Relaxed crystal structures

CsPt4Ge4 (I4/m), relaxed in r2SCAN:
{"group": "I4/m", "cell": {"a": 8.862, "c": 4.721}, "sites": [["Cs", "2a", 0, 0, 0], ["Pt", "8h", 0.1843, 0.3347, 0], ["Ge", "8h", 0.1295, 0.6099, 0]]}

LiMgPtGe (F-43m), relaxed in PBEsol:
{"group": "F-43m", "cell": {"a": 6.186}, "sites": [["Ge", "4a", 0, 0, 0], ["Pt", "4c", 0.25, 0.25, 0.25], ["Mg", "4b", 0.5, 0.5, 0.5], ["Li", "4d", 0.75, 0.75, 0.75]]}

Li3MgPt2Ge2 (P-4m2), relaxed in r2SCAN:
{"group": "P-4m2", "cell": {"a": 4.32, "c": 6.102}, "sites": [["Mg", "1a", 0, 0, 0], ["Li", "1c", 0.5, 0.5, 0.5], ["Ge", "1b", 0.5, 0.5, 0], ["Ge", "1d", 0, 0, 0.5], ["Pt", "2g", 0, 0.5, 0.2508], ["Li", "2g", 0, 0.5, 0.7285]]}

Li3MgPt2Ge2 (R3m), relaxed in r2SCAN:
{"group": "R3m", "cell": {"a": 4.315, "c": 21.186}, "sites": [["Ge", "3a", 0, 0, 0], ["Pt", "3a", 0, 0, 0.1243], ["Mg", "3a", 0, 0, 0.2494], ["Li", "3a", 0, 0, 0.3771], ["Ge", "3a", 0, 0, 0.4965], ["Pt", "3a", 0, 0, 0.6233], ["Li", "3a", 0, 0, 0.7466], ["Li", "3a", 0, 0, 0.8668]]}

Li4Mg2Pt3Ge3 (P3m1), relaxed in r2SCAN:
{"group": "P3m1", "cell": {"a": 4.341, "c": 10.65}, "sites": [["Ge", "1a", 0, 0, 0], ["Pt", "1a", 0, 0, 0.2508], ["Li", "1a", 0, 0, 0.4966], ["Li", "1a", 0, 0, 0.7354], ["Ge", "1c", "2/3", "1/3", 0.3412], ["Pt", "1c", "2/3", "1/3", 0.5865], ["Mg", "1c", "2/3", "1/3", 0.8347], ["Li", "1c", "2/3", "1/3", 0.087], ["Ge", "1b", "1/3", "2/3", 0.6647], ["Pt", "1b", "1/3", "2/3", 0.9195], ["Mg", "1b", "1/3", "2/3", 0.1719], ["Li", "1b", "1/3", "2/3", 0.4267]]}

Li3MgPt2Ge2 (R3m), relaxed in PBEsol:
{"group": "R3m", "cell": {"a": 4.3, "c": 21.136}, "sites": [["Ge", "3a", 0, 0, 0], ["Pt", "3a", 0, 0, 0.1236], ["Mg", "3a", 0, 0, 0.2489], ["Li", "3a", 0, 0, 0.3766], ["Ge", "3a", 0, 0, 0.496], ["Pt", "3a", 0, 0, 0.6234], ["Li", "3a", 0, 0, 0.7465], ["Li", "3a", 0, 0, 0.8668]]}

LiMg2Pt2Ge2 (P-4m2), relaxed in PBEsol:
{"group": "P-4m2", "cell": {"a": 4.301, "c": 6.167}, "sites": [["Li", "1a", 0, 0, 0], ["Pt", "1b", 0.5, 0.5, 0], ["Pt", "1d", 0, 0, 0.5], ["Ge", "2g", 0, 0.5, 0.2541], ["Mg", "2g", 0, 0.5, 0.7323]]}
